Relaxed surfaces of Ba2Pd5Sn3 (Ibam)

Miller indices refer to the conventional cell with roughly a = 11.3 Å, b = 12.9 Å, c = 6.6 Å. A slab's termination, or an adsorbate's site, needn't be the most stable one. Unless it was free, the lattice is the bulk crystal's, which may come from another functional.

A (010) slab (8 Ba, 20 Pd and 12 Sn atoms), relaxed in r2SCAN:
40
Lattice="6.5678 0 0 0 11.1344 0 0 0 29.4725" pbc="T T F"
Pd 1.642 0 8.236
Pd 4.926 0 8.236
Sn 3.284 1.341 9.687
Ba 0 2.751 9.7
Ba 3.284 8.384 9.7
Sn 0 9.794 9.687
Pd 3.284 3.879 10.437
Pd 0 7.255 10.437
Pd 1.642 0 11.341
Pd 4.926 0 11.341
Sn 1.642 5.567 11.715
Sn 4.926 5.567 11.715
Pd 0 3.726 12.931
Pd 3.284 7.408 12.931
Sn 0 1.054 13.151
Sn 3.284 10.08 13.151
Ba 3.284 2.606 13.283
Ba 0 8.528 13.283
Pd 1.642 5.567 14.459
Pd 4.926 5.567 14.459
Pd 1.642 0 15.013
Pd 4.926 0 15.013
Ba 0 2.961 16.189
Ba 3.284 8.173 16.189
Sn 3.284 4.513 16.321
Sn 0 6.621 16.321
Pd 3.284 1.841 16.541
Pd 0 9.293 16.541
Sn 1.642 0 17.758
Sn 4.926 0 17.758
Pd 1.642 5.567 18.132
Pd 4.926 5.567 18.132
Pd 0 1.688 19.036
Pd 3.284 9.446 19.036
Ba 3.284 2.816 19.773
Sn 0 4.227 19.785
Sn 3.284 6.908 19.785
Ba 0 8.318 19.773
Pd 1.642 5.567 21.236
Pd 4.926 5.567 21.236

A (010) slab with O added as an adsorbate (8 Ba, 1 O, 20 Pd and 12 Sn atoms), relaxed in r2SCAN with the first 20 atoms held:
41
Lattice="6.5678 0 0 0 11.1344 0 0 0 29.4725" pbc="T T F"
Pd 1.642 0 6.986
Pd 4.926 0 6.986
Sn 3.284 1.341 8.437
Ba 0 2.751 8.45
Ba 3.284 8.384 8.45
Sn 0 9.794 8.437
Pd 3.284 3.879 9.187
Pd 0 7.255 9.187
Pd 1.642 0 10.091
Pd 4.926 0 10.091
Sn 1.642 5.567 10.465
Sn 4.926 5.567 10.465
Pd 0 3.726 11.681
Pd 3.284 7.408 11.681
Sn 0 1.054 11.901
Sn 3.284 10.08 11.901
Ba 3.284 2.606 12.033
Ba 0 8.528 12.033
Pd 1.642 5.567 13.209
Pd 4.926 5.567 13.209
Pd 1.657 0.018 13.738
Pd 4.915 0.019 13.748
Ba 3.244 8.162 14.916
Ba 0.072 2.954 15.047
Sn 6.456 6.635 15.047
Sn 3.439 4.534 15.133
Pd 6.543 9.296 15.239
Pd 3.314 1.865 15.322
Sn 1.683 11.095 16.446
Sn 4.942 11.125 16.502
Pd 1.589 5.55 16.672
Pd 5.168 5.516 17.116
Pd 3.286 9.417 17.754
Pd 0.056 1.452 17.867
Sn 3.205 6.866 18.373
Ba 6.538 8.456 18.536
Ba 3.382 2.809 18.641
Sn 0.407 4.833 18.998
O 0.993 2.903 19.059
Pd 4.746 5.609 20.032
Pd 2.075 6.052 20.522

A (010) slab with O added as an adsorbate (8 Ba, 1 O, 20 Pd and 12 Sn atoms), relaxed in r2SCAN with the first 20 atoms held:
41
Lattice="6.5678 0 0 0 11.1344 0 0 0 29.4725" pbc="T T F"
Pd 1.642 0 6.986
Pd 4.926 0 6.986
Sn 3.284 1.341 8.437
Ba 0 2.751 8.45
Ba 3.284 8.384 8.45
Sn 0 9.794 8.437
Pd 3.284 3.879 9.187
Pd 0 7.255 9.187
Pd 1.642 0 10.091
Pd 4.926 0 10.091
Sn 1.642 5.567 10.465
Sn 4.926 5.567 10.465
Pd 0 3.726 11.681
Pd 3.284 7.408 11.681
Sn 0 1.054 11.901
Sn 3.284 10.08 11.901
Ba 3.284 2.606 12.033
Ba 0 8.528 12.033
Pd 1.642 5.567 13.209
Pd 4.926 5.567 13.209
Pd 1.626 0.007 13.748
Pd 4.959 11.113 13.719
Ba 3.361 8.086 14.824
Ba 6.52 2.972 15.004
Sn 3.166 4.449 15.077
Sn 0.134 6.654 15.12
Pd 3.235 1.798 15.296
Pd 0.074 9.328 15.404
Sn 5 0.061 16.448
Sn 1.969 10.866 16.505
Pd 4.789 5.733 16.631
Pd 1.734 5.576 17.042
Pd 3.795 9.136 17.646
Pd 6.321 1.793 17.992
O 1.374 0.369 18.374
Sn 6.27 4.36 18.406
Ba 2.958 2.483 18.606
Ba 0.347 8.829 18.748
Sn 3.5 6.749 18.765
Pd 1.299 5.854 19.838
Pd 5.17 5.621 20.35

A (010) slab (8 Ba, 20 Pd and 12 Sn atoms), relaxed in r2SCAN with the first 20 atoms held:
40
Lattice="6.5678 0 0 0 11.1344 0 0 0 29.4725" pbc="T T F"
Pd 1.642 0 6.986
Pd 4.926 0 6.986
Sn 3.284 1.341 8.437
Ba 0 2.751 8.45
Ba 3.284 8.384 8.45
Sn 0 9.794 8.437
Pd 3.284 3.879 9.187
Pd 0 7.255 9.187
Pd 1.642 0 10.091
Pd 4.926 0 10.091
Sn 1.642 5.567 10.465
Sn 4.926 5.567 10.465
Pd 0 3.726 11.681
Pd 3.284 7.408 11.681
Sn 0 1.054 11.901
Sn 3.284 10.08 11.901
Ba 3.284 2.606 12.033
Ba 0 8.528 12.033
Pd 1.642 5.567 13.209
Pd 4.926 5.567 13.209
Pd 1.647 0.004 13.757
Pd 4.921 0.005 13.757
Ba 6.567 2.96 14.937
Ba 3.281 8.158 14.908
Sn 3.288 4.541 15.12
Sn 6.564 6.621 15.053
Pd 3.285 1.853 15.278
Pd 6.566 9.287 15.296
Sn 1.632 -0.001 16.497
Sn 4.933 11.132 16.5
Pd 1.487 5.449 16.908
Pd 5.081 5.454 16.925
Pd 3.28 9.43 17.743
Pd 6.566 1.692 17.794
Sn 3.278 6.856 18.332
Ba 3.287 2.724 18.523
Ba 6.565 8.256 18.51
Sn 0.007 4.156 18.775
Pd 1.866 5.476 19.973
Pd 4.694 5.459 19.957

A (010) slab with O2H added as an adsorbate (8 Ba, 1 H, 2 O, 20 Pd and 12 Sn atoms), relaxed in r2SCAN with the first 20 atoms held:
43
Lattice="6.5678 0 0 0 11.1344 0 0 0 29.4725" pbc="T T F"
Pd 1.642 0 6.986
Pd 4.926 0 6.986
Sn 3.284 1.341 8.437
Ba 0 2.751 8.45
Ba 3.284 8.384 8.45
Sn 0 9.794 8.437
Pd 3.284 3.879 9.187
Pd 0 7.255 9.187
Pd 1.642 0 10.091
Pd 4.926 0 10.091
Sn 1.642 5.567 10.465
Sn 4.926 5.567 10.465
Pd 0 3.726 11.681
Pd 3.284 7.408 11.681
Sn 0 1.054 11.901
Sn 3.284 10.08 11.901
Ba 3.284 2.606 12.033
Ba 0 8.528 12.033
Pd 1.642 5.567 13.209
Pd 4.926 5.567 13.209
Pd 1.623 11.118 13.713
Pd 4.927 0.01 13.752
Ba 6.564 2.965 14.942
Ba 3.31 8.156 14.918
Sn 3.279 4.522 15.104
Pd 3.252 1.855 15.246
Sn 0.024 6.595 15.158
Pd 6.557 9.276 15.295
Sn 1.695 11.103 16.408
Sn 4.974 0.096 16.483
Pd 4.801 5.679 16.941
Pd 1.776 5.639 16.983
Pd 3.397 9.437 17.705
Pd 0.097 1.429 18.019
Sn 6.538 4.16 18.299
Ba 3.248 2.716 18.747
Sn 3.308 7.004 18.758
Ba 0.076 8.693 18.756
H 2.419 10.473 19.423
O 1.555 1.052 19.648
Pd 1.388 5.67 19.864
Pd 5.194 5.674 19.893
O 1.662 10.772 19.992

A (010) slab with O2H added as an adsorbate (8 Ba, 1 H, 2 O, 20 Pd and 12 Sn atoms), relaxed in r2SCAN with the first 20 atoms held:
43
Lattice="6.5678 0 0 0 11.1344 0 0 0 29.4725" pbc="T T F"
Pd 1.642 0 6.986
Pd 4.926 0 6.986
Sn 3.284 1.341 8.437
Ba 0 2.751 8.45
Ba 3.284 8.384 8.45
Sn 0 9.794 8.437
Pd 3.284 3.879 9.187
Pd 0 7.255 9.187
Pd 1.642 0 10.091
Pd 4.926 0 10.091
Sn 1.642 5.567 10.465
Sn 4.926 5.567 10.465
Pd 0 3.726 11.681
Pd 3.284 7.408 11.681
Sn 0 1.054 11.901
Sn 3.284 10.08 11.901
Ba 3.284 2.606 12.033
Ba 0 8.528 12.033
Pd 1.642 5.567 13.209
Pd 4.926 5.567 13.209
Pd 1.651 0.015 13.745
Pd 4.919 0.016 13.742
Ba 0.008 2.999 14.929
Ba 3.283 8.182 14.948
Sn 3.294 4.543 15.131
Sn 6.552 6.591 15.137
Pd 3.29 1.859 15.267
Pd 0.004 9.278 15.26
Sn 1.619 0.015 16.465
Sn 4.966 0.019 16.457
Pd 1.675 5.6 16.982
Pd 4.882 5.595 17.01
Pd 0.011 1.708 17.763
Pd 3.297 9.586 17.806
Ba 6.553 8.306 18.503
Sn 0.015 4.223 18.553
Sn 3.261 7.085 18.594
Ba 3.292 2.475 18.833
Pd 1.99 5.251 19.865
Pd 4.753 5.434 19.91
O 2.425 3.458 21.061
O 3.892 3.489 21.323
H 3.909 3.492 22.287

A (101) slab with O added as an adsorbate (8 Ba, 1 O, 20 Pd and 12 Sn atoms), relaxed in r2SCAN with the first 20 atoms held:
41
Lattice="9.1177 0 0 0.0464 9.1176 0 0 0 26.007" pbc="T T F"
Sn 1.705 4.182 6.714
Ba 4.849 2.362 7.186
Pd 6.87 8.684 7.342
Ba 0.838 7.579 7.372
Sn 6.381 6.035 7.538
Pd 8.388 4.198 7.664
Pd 1.434 1.846 7.816
Pd 3.766 5.218 8.03
Pd 4.365 7.853 8.036
Sn 8.041 1.683 8.287
Sn 2.93 0.446 9.492
Pd 7.891 5.785 9.845
Pd 0.316 0.706 10.34
Ba 1.546 3.879 10.33
Sn 5.262 4.98 10.31
Pd 7.144 2.974 10.445
Pd 3.279 6.901 10.407
Ba 6.293 8.666 10.476
Pd 4.365 2.43 10.72
Sn 0.711 7.268 10.992
Sn 8.413 1.853 12.508
Pd 4.823 6.706 12.791
Ba 2.914 0.41 13.069
Pd 5.842 2.218 13.09
Pd 1.98 6.24 13.149
Pd 8.949 8.442 13.125
Sn 3.84 4.192 13.207
Ba 7.695 5.264 13.476
Pd 1.312 3.222 13.607
Sn 6.34 8.712 13.909
Pd 5.359 3.848 15.394
Sn 0.83 7.597 15.391
Pd 5.059 1.04 15.677
Pd 1.458 5.031 15.664
Sn 2.997 2.907 15.94
O 7.413 4.332 15.857
Pd 2.422 0.348 16.173
Ba 8.367 2.041 16.167
Ba 4.283 6.712 16.242
Pd 7.38 8.006 16.168
Sn 8.38 5.668 17.143

A (101) slab with O added as an adsorbate (8 Ba, 1 O, 20 Pd and 12 Sn atoms), relaxed in r2SCAN with the first 20 atoms held:
41
Lattice="9.1177 0 0 0.0464 9.1176 0 0 0 26.007" pbc="T T F"
Sn 1.705 4.182 6.714
Ba 4.849 2.362 7.186
Pd 6.87 8.684 7.342
Ba 0.838 7.579 7.372
Sn 6.381 6.035 7.538
Pd 8.388 4.198 7.664
Pd 1.434 1.846 7.816
Pd 3.766 5.218 8.03
Pd 4.365 7.853 8.036
Sn 8.041 1.683 8.287
Sn 2.93 0.446 9.492
Pd 7.891 5.785 9.845
Pd 0.316 0.706 10.34
Ba 1.546 3.879 10.33
Sn 5.262 4.98 10.31
Pd 7.144 2.974 10.445
Pd 3.279 6.901 10.407
Ba 6.293 8.666 10.476
Pd 4.365 2.43 10.72
Sn 0.711 7.268 10.992
Sn 8.454 1.838 12.541
Pd 4.82 6.736 12.885
Ba 2.853 0.48 13.05
Pd 2.066 6.165 13.008
Pd 5.877 2.222 13.151
Sn 3.893 4.156 13.162
Ba 7.629 5.226 13.188
Pd 8.92 8.39 13.219
Pd 1.28 3.355 13.647
Sn 6.318 8.729 13.889
Sn 1.225 7.326 15.237
Pd 5.322 3.935 15.446
Pd 4.693 1.316 15.563
Pd 7.851 7.091 15.807
Pd 0.684 4.87 15.874
Sn 2.728 3.083 15.967
O 6.332 8.716 16.022
Pd 2.186 0.433 16.172
Ba 8.204 1.357 16.259
Ba 4.503 7.028 16.47
Sn 7.398 4.759 16.828

A (101) slab (8 Ba, 20 Pd and 12 Sn atoms), relaxed in r2SCAN with the first 20 atoms held:
40
Lattice="9.1177 0 0 0.0464 9.1176 0 0 0 26.007" pbc="T T F"
Sn 1.705 4.182 6.714
Ba 4.849 2.362 7.186
Pd 6.87 8.684 7.342
Ba 0.838 7.579 7.372
Sn 6.381 6.035 7.538
Pd 8.388 4.198 7.664
Pd 1.434 1.846 7.816
Pd 3.766 5.218 8.03
Pd 4.365 7.853 8.036
Sn 8.041 1.683 8.287
Sn 2.93 0.446 9.492
Pd 7.891 5.785 9.845
Pd 0.316 0.706 10.34
Ba 1.546 3.879 10.33
Sn 5.262 4.98 10.31
Pd 7.144 2.974 10.445
Pd 3.279 6.901 10.407
Ba 6.293 8.666 10.476
Pd 4.365 2.43 10.72
Sn 0.711 7.268 10.992
Sn 8.401 1.818 12.52
Pd 4.786 6.752 12.81
Ba 2.859 0.398 13.077
Pd 5.842 2.333 13.133
Ba 7.641 5.272 13.115
Pd 1.934 6.208 13.186
Pd 8.914 8.391 13.18
Sn 3.881 4.242 13.284
Pd 1.325 3.201 13.591
Sn 6.292 8.775 13.894
Pd 5.646 4.009 15.496
Sn 0.746 7.469 15.47
Pd 4.994 1.169 15.635
Pd 1.113 4.873 15.689
Sn 3.034 2.973 15.941
Pd 2.304 0.373 16.114
Ba 8.407 1.887 16.116
Pd 7.305 7.998 16.118
Ba 4.208 6.771 16.252
Sn 7.751 5.439 16.627

A (101) slab with O2H added as an adsorbate (8 Ba, 1 H, 2 O, 20 Pd and 12 Sn atoms), relaxed in r2SCAN with the first 20 atoms held:
43
Lattice="9.1177 0 0 0.0464 9.1176 0 0 0 26.007" pbc="T T F"
Sn 1.705 4.182 6.714
Ba 4.849 2.362 7.186
Pd 6.87 8.684 7.342
Ba 0.838 7.579 7.372
Sn 6.381 6.035 7.538
Pd 8.388 4.198 7.664
Pd 1.434 1.846 7.816
Pd 3.766 5.218 8.03
Pd 4.365 7.853 8.036
Sn 8.041 1.683 8.287
Sn 2.93 0.446 9.492
Pd 7.891 5.785 9.845
Pd 0.316 0.706 10.34
Ba 1.546 3.879 10.33
Sn 5.262 4.98 10.31
Pd 7.144 2.974 10.445
Pd 3.279 6.901 10.407
Ba 6.293 8.666 10.476
Pd 4.365 2.43 10.72
Sn 0.711 7.268 10.992
Sn 8.461 1.834 12.519
Pd 4.8 6.629 12.775
Ba 2.883 0.438 13.031
Pd 5.894 2.183 13.065
Sn 3.871 4.104 13.141
Pd 2.008 6.134 13.06
Ba 7.609 5.204 13.169
Pd 8.878 8.41 13.176
Pd 1.245 3.347 13.682
Sn 6.198 8.613 14.056
Sn 1.231 7.448 15.24
Pd 4.803 1.304 15.441
Pd 5.36 3.928 15.384
Pd 7.823 7.2 15.572
Pd 0.767 4.964 15.907
Sn 2.786 3.154 15.962
Ba 8.328 1.522 16.11
Pd 2.312 0.499 16.162
Sn 7.38 4.923 16.778
Ba 4.388 6.833 16.813
H 7.137 7.447 17.791
O 6.236 5.838 18.372
O 6.467 7.288 18.51

A (101) slab (8 Ba, 20 Pd and 12 Sn atoms), relaxed in r2SCAN with the first 20 atoms held:
40
Lattice="9.1177 0 0 0.0464 9.1176 0 0 0 26.007" pbc="T T F"
Sn 1.705 4.182 6.714
Ba 4.849 2.362 7.186
Pd 6.87 8.684 7.342
Ba 0.838 7.579 7.372
Sn 6.381 6.035 7.538
Pd 8.388 4.198 7.664
Pd 1.434 1.846 7.816
Pd 3.766 5.218 8.03
Pd 4.365 7.853 8.036
Sn 8.041 1.683 8.287
Sn 2.93 0.446 9.492
Pd 7.891 5.785 9.845
Pd 0.316 0.706 10.34
Ba 1.546 3.879 10.33
Sn 5.262 4.98 10.31
Pd 7.144 2.974 10.445
Pd 3.279 6.901 10.407
Ba 6.293 8.666 10.476
Pd 4.365 2.43 10.72
Sn 0.711 7.268 10.992
Sn 8.446 1.847 12.513
Pd 4.804 6.694 12.795
Ba 2.872 0.451 13.026
Pd 5.881 2.237 13.085
Pd 2.018 6.146 13.072
Sn 3.897 4.143 13.194
Ba 7.625 5.246 13.184
Pd 8.854 8.414 13.172
Pd 1.262 3.327 13.663
Sn 6.237 8.685 14.017
Sn 1.132 7.458 15.229
Pd 4.804 1.305 15.452
Pd 5.403 3.943 15.48
Pd 7.739 7.297 15.7
Pd 0.782 4.944 15.841
Sn 2.79 3.121 15.963
Ba 8.328 1.566 16.124
Pd 2.301 0.467 16.152
Ba 4.318 6.793 16.341
Sn 7.468 4.966 16.799

A (010) slab with H added as an adsorbate (8 Ba, 1 H, 20 Pd and 12 Sn atoms), relaxed in r2SCAN with the first 32 atoms held:
41
Lattice="6.5678 0 0 0 11.1344 0 0 0 29.4725" pbc="T T F"
Pd 1.642 0 6.986
Pd 4.926 0 6.986
Sn 3.284 1.341 8.437
Ba 0 2.751 8.45
Ba 3.284 8.384 8.45
Sn 0 9.794 8.437
Pd 3.284 3.879 9.187
Pd 0 7.255 9.187
Pd 1.642 0 10.091
Pd 4.926 0 10.091
Sn 1.642 5.567 10.465
Sn 4.926 5.567 10.465
Pd 0 3.726 11.681
Pd 3.284 7.408 11.681
Sn 0 1.054 11.901
Sn 3.284 10.08 11.901
Ba 3.284 2.606 12.033
Ba 0 8.528 12.033
Pd 1.642 5.567 13.209
Pd 4.926 5.567 13.209
Pd 1.642 0 13.763
Pd 4.926 0 13.763
Ba 0 2.961 14.939
Ba 3.284 8.173 14.939
Sn 3.284 4.513 15.071
Sn 0 6.621 15.071
Pd 3.284 1.841 15.291
Pd 0 9.293 15.291
Sn 1.642 0 16.508
Sn 4.926 0 16.508
Pd 1.642 5.567 16.882
Pd 4.926 5.567 16.882
Pd 0 1.661 17.825
Pd 3.284 9.394 17.766
Ba 3.284 2.802 18.494
Sn 0 4.204 18.467
Sn 3.284 6.84 18.594
Ba 0 8.382 18.557
Pd 1.391 5.714 20.007
Pd 5.177 5.714 20.007
H 0 5.676 21.093

A (010) slab with H added as an adsorbate (8 Ba, 1 H, 20 Pd and 12 Sn atoms), relaxed in r2SCAN with the first 32 atoms held:
41
Lattice="6.5678 0 0 0 11.1344 0 0 0 29.4725" pbc="T T F"
Pd 1.642 0 6.986
Pd 4.926 0 6.986
Sn 3.284 1.341 8.437
Ba 0 2.751 8.45
Ba 3.284 8.384 8.45
Sn 0 9.794 8.437
Pd 3.284 3.879 9.187
Pd 0 7.255 9.187
Pd 1.642 0 10.091
Pd 4.926 0 10.091
Sn 1.642 5.567 10.465
Sn 4.926 5.567 10.465
Pd 0 3.726 11.681
Pd 3.284 7.408 11.681
Sn 0 1.054 11.901
Sn 3.284 10.08 11.901
Ba 3.284 2.606 12.033
Ba 0 8.528 12.033
Pd 1.642 5.567 13.209
Pd 4.926 5.567 13.209
Pd 1.642 0 13.763
Pd 4.926 0 13.763
Ba 0 2.961 14.939
Ba 3.284 8.173 14.939
Sn 3.284 4.513 15.071
Sn 0 6.621 15.071
Pd 3.284 1.841 15.291
Pd 0 9.293 15.291
Sn 1.642 0 16.508
Sn 4.926 0 16.508
Pd 1.642 5.567 16.882
Pd 4.926 5.567 16.882
Pd 0.015 1.665 17.8
Pd 3.269 9.469 17.8
Sn 0.052 4.192 18.506
Sn 3.232 6.942 18.506
Ba 3.335 2.8 18.565
Ba 6.516 8.335 18.565
Pd 4.926 5.567 19.851
Pd 1.642 5.567 19.982
H 4.926 5.567 21.446

A (010) slab with CO added as an adsorbate (8 Ba, 1 C, 1 O, 20 Pd and 12 Sn atoms), relaxed in r2SCAN with the first 32 atoms held:
42
Lattice="6.5678 0 0 0 11.1344 0 0 0 29.4725" pbc="T T F"
Pd 1.642 0 6.986
Pd 4.926 0 6.986
Sn 3.284 1.341 8.437
Ba 0 2.751 8.45
Ba 3.284 8.384 8.45
Sn 0 9.794 8.437
Pd 3.284 3.879 9.187
Pd 0 7.255 9.187
Pd 1.642 0 10.091
Pd 4.926 0 10.091
Sn 1.642 5.567 10.465
Sn 4.926 5.567 10.465
Pd 0 3.726 11.681
Pd 3.284 7.408 11.681
Sn 0 1.054 11.901
Sn 3.284 10.08 11.901
Ba 3.284 2.606 12.033
Ba 0 8.528 12.033
Pd 1.642 5.567 13.209
Pd 4.926 5.567 13.209
Pd 1.642 0 13.763
Pd 4.926 0 13.763
Ba 0 2.961 14.939
Ba 3.284 8.173 14.939
Sn 3.284 4.513 15.071
Sn 0 6.621 15.071
Pd 3.284 1.841 15.291
Pd 0 9.293 15.291
Sn 1.642 0 16.508
Sn 4.926 0 16.508
Pd 1.642 5.567 16.882
Pd 4.926 5.567 16.882
Pd 0 1.623 17.842
Pd 3.284 9.4 17.764
Sn 0.001 4.175 18.399
Ba 3.286 2.782 18.463
Ba 0.002 8.48 18.521
Sn 3.285 6.865 18.619
Pd 1.345 5.784 20.003
Pd 5.229 5.79 19.999
C 0 6.093 21.506
O 0.001 6.349 22.64

A (010) slab with CO added as an adsorbate (8 Ba, 1 C, 1 O, 20 Pd and 12 Sn atoms), relaxed in r2SCAN with the first 32 atoms held:
42
Lattice="6.5678 0 0 0 11.1344 0 0 0 29.4725" pbc="T T F"
Pd 1.642 0 6.986
Pd 4.926 0 6.986
Sn 3.284 1.341 8.437
Ba 0 2.751 8.45
Ba 3.284 8.384 8.45
Sn 0 9.794 8.437
Pd 3.284 3.879 9.187
Pd 0 7.255 9.187
Pd 1.642 0 10.091
Pd 4.926 0 10.091
Sn 1.642 5.567 10.465
Sn 4.926 5.567 10.465
Pd 0 3.726 11.681
Pd 3.284 7.408 11.681
Sn 0 1.054 11.901
Sn 3.284 10.08 11.901
Ba 3.284 2.606 12.033
Ba 0 8.528 12.033
Pd 1.642 5.567 13.209
Pd 4.926 5.567 13.209
Pd 1.642 0 13.763
Pd 4.926 0 13.763
Ba 0 2.961 14.939
Ba 3.284 8.173 14.939
Sn 3.284 4.513 15.071
Sn 0 6.621 15.071
Pd 3.284 1.841 15.291
Pd 0 9.293 15.291
Sn 1.642 0 16.508
Sn 4.926 0 16.508
Pd 1.642 5.567 16.882
Pd 4.926 5.567 16.882
Pd 0 1.642 17.807
Pd 3.282 9.442 17.791
Ba 3.259 2.808 18.483
Sn 6.542 4.167 18.492
Sn 3.297 6.901 18.535
Ba 0.021 8.459 18.521
Pd 1.501 5.683 19.911
Pd 5.243 5.866 20.026
C 5.131 6.719 21.721
O 5.077 7.152 22.781

A (010) slab (8 Ba, 20 Pd and 12 Sn atoms), relaxed in r2SCAN with the first 32 atoms held:
40
Lattice="6.5678 0 0 0 11.1344 0 0 0 29.4725" pbc="T T F"
Pd 1.642 0 6.986
Pd 4.926 0 6.986
Sn 3.284 1.341 8.437
Ba 0 2.751 8.45
Ba 3.284 8.384 8.45
Sn 0 9.794 8.437
Pd 3.284 3.879 9.187
Pd 0 7.255 9.187
Pd 1.642 0 10.091
Pd 4.926 0 10.091
Sn 1.642 5.567 10.465
Sn 4.926 5.567 10.465
Pd 0 3.726 11.681
Pd 3.284 7.408 11.681
Sn 0 1.054 11.901
Sn 3.284 10.08 11.901
Ba 3.284 2.606 12.033
Ba 0 8.528 12.033
Pd 1.642 5.567 13.209
Pd 4.926 5.567 13.209
Pd 1.642 0 13.763
Pd 4.926 0 13.763
Ba 0 2.961 14.939
Ba 3.284 8.173 14.939
Sn 3.284 4.513 15.071
Sn 0 6.621 15.071
Pd 3.284 1.841 15.291
Pd 0 9.293 15.291
Sn 1.642 0 16.508
Sn 4.926 0 16.508
Pd 1.642 5.567 16.882
Pd 4.926 5.567 16.882
Pd 6.567 1.667 17.8
Pd 3.284 9.419 17.776
Ba 3.283 2.82 18.523
Sn 6.566 4.197 18.507
Ba 0.005 8.354 18.519
Sn 3.286 6.886 18.588
Pd 1.498 5.656 19.979
Pd 5.089 5.678 19.981

A (101) slab (8 Ba, 20 Pd and 12 Sn atoms), relaxed in r2SCAN:
40
Lattice="9.1177 0 0 0.0464 9.1176 0 0 0 26.007" pbc="T T F"
Sn 1.705 4.182 7.964
Ba 4.849 2.363 8.436
Ba 0.838 7.579 8.622
Pd 6.87 8.684 8.592
Sn 6.381 6.035 8.788
Pd 8.388 4.198 8.914
Pd 1.434 1.846 9.066
Pd 3.766 5.218 9.28
Pd 4.365 7.853 9.285
Sn 8.041 1.683 9.537
Sn 2.93 0.447 10.742
Pd 7.891 5.785 11.095
Pd 0.316 0.706 11.59
Ba 1.546 3.88 11.58
Sn 5.262 4.98 11.56
Pd 7.144 2.975 11.695
Pd 3.278 6.901 11.657
Ba 6.293 8.667 11.726
Pd 4.365 2.431 11.971
Sn 0.711 7.268 12.242
Sn 8.453 1.85 13.765
Pd 4.799 6.687 14.036
Ba 2.871 0.451 14.281
Pd 2.02 6.143 14.312
Pd 5.886 2.216 14.351
Sn 3.902 4.137 14.447
Ba 7.618 5.238 14.427
Pd 8.848 8.411 14.417
Pd 1.273 3.333 14.912
Sn 6.234 8.671 15.265
Sn 1.123 7.434 16.47
Pd 4.799 1.264 16.722
Pd 5.398 3.9 16.727
Pd 7.73 7.271 16.941
Pd 0.776 4.919 17.093
Sn 2.783 3.082 17.219
Pd 2.294 0.434 17.415
Ba 8.326 1.538 17.385
Ba 4.315 6.755 17.571
Sn 7.459 4.936 18.043

A (021) slab (20 Ba, 50 Pd and 30 Sn atoms), relaxed in r2SCAN:
100
Lattice="11.1344 0 0 0 18.3838 0 0 0 25.5693" pbc="T T F"
Sn 7.018 7.96 7.819
Sn 9.683 17.152 7.819
Sn 6.83 3.267 7.969
Sn 9.872 12.459 7.969
Ba 2.976 7.949 8.188
Ba 2.591 17.141 8.188
Pd 10.812 1.139 8.278
Ba 3.221 3.35 8.342
Pd 9.446 3.489 8.271
Pd 9.661 7.673 8.306
Pd 5.889 10.331 8.278
Ba 2.347 12.541 8.342
Pd 7.256 12.681 8.271
Pd 7.041 16.865 8.306
Sn 0.097 5.469 8.414
Sn 5.47 14.661 8.414
Pd 5.869 5.663 8.453
Pd 10.832 14.855 8.453
Pd 5.754 0.979 8.746
Pd 10.948 10.171 8.746
Pd 5.649 8.117 10.112
Pd 11.053 17.309 10.112
Pd 2.002 5.854 10.329
Pd 3.565 15.046 10.329
Ba 8.478 1.191 10.413
Sn 1.19 1.263 10.398
Sn 0.052 7.992 10.439
Ba 8.224 10.383 10.413
Sn 4.378 10.455 10.398
Sn 5.515 17.184 10.439
Pd 5.644 3.201 10.541
Pd 0.087 3.675 10.471
Ba 8.272 5.579 10.538
Pd 11.058 12.393 10.541
Pd 5.48 12.867 10.471
Ba 8.43 14.771 10.538
Pd 3.811 0.986 10.641
Pd 1.756 10.178 10.641
Sn 4.661 5.7 10.76
Sn 0.906 14.892 10.76
Pd 11.113 5.983 12.278
Pd 5.589 15.175 12.278
Sn 6.647 7.942 12.647
Pd 9.406 8.221 12.604
Sn 10.054 17.134 12.647
Pd 7.296 17.413 12.604
Ba 2.694 3.536 12.728
Ba 2.873 12.728 12.728
Pd 0.021 1.173 12.785
Sn 5.601 1.173 12.785
Ba 2.873 8.002 12.841
Pd 5.546 10.365 12.785
Sn 11.1 10.365 12.785
Ba 2.694 17.194 12.841
Sn 10.054 3.596 12.923
Sn 6.647 12.788 12.923
Pd 7.296 3.318 12.965
Pd 9.406 12.509 12.965
Pd 5.589 5.555 13.291
Pd 11.113 14.747 13.291
Sn 0.906 5.838 14.81
Sn 4.661 15.03 14.81
Pd 3.811 1.361 14.928
Pd 1.756 10.553 14.928
Ba 8.43 5.959 15.031
Pd 11.058 8.338 15.028
Ba 8.272 15.151 15.031
Pd 5.644 17.53 15.028
Sn 5.515 3.546 15.13
Pd 5.48 7.863 15.098
Sn 0.052 12.738 15.13
Pd 0.087 17.055 15.098
Sn 1.19 1.083 15.171
Ba 8.478 1.156 15.156
Pd 3.565 5.684 15.24
Sn 4.378 10.275 15.171
Ba 8.224 10.348 15.156
Pd 2.002 14.876 15.24
Pd 11.053 3.421 15.458
Pd 5.649 12.613 15.458
Pd 5.754 1.367 16.823
Pd 10.948 10.559 16.823
Pd 10.832 5.875 17.117
Pd 5.869 15.067 17.117
Sn 5.47 6.069 17.156
Ba 2.347 8.189 17.227
Sn 0.097 15.261 17.156
Ba 3.221 17.381 17.227
Pd 10.812 1.208 17.291
Pd 7.041 3.866 17.264
Pd 7.256 8.05 17.299
Pd 5.889 10.399 17.291
Pd 9.661 13.058 17.264
Pd 9.446 17.241 17.299
Ba 2.591 3.589 17.381
Ba 2.976 12.781 17.381
Sn 9.872 8.272 17.601
Sn 6.83 17.464 17.601
Sn 9.683 3.578 17.75
Sn 7.018 12.77 17.75
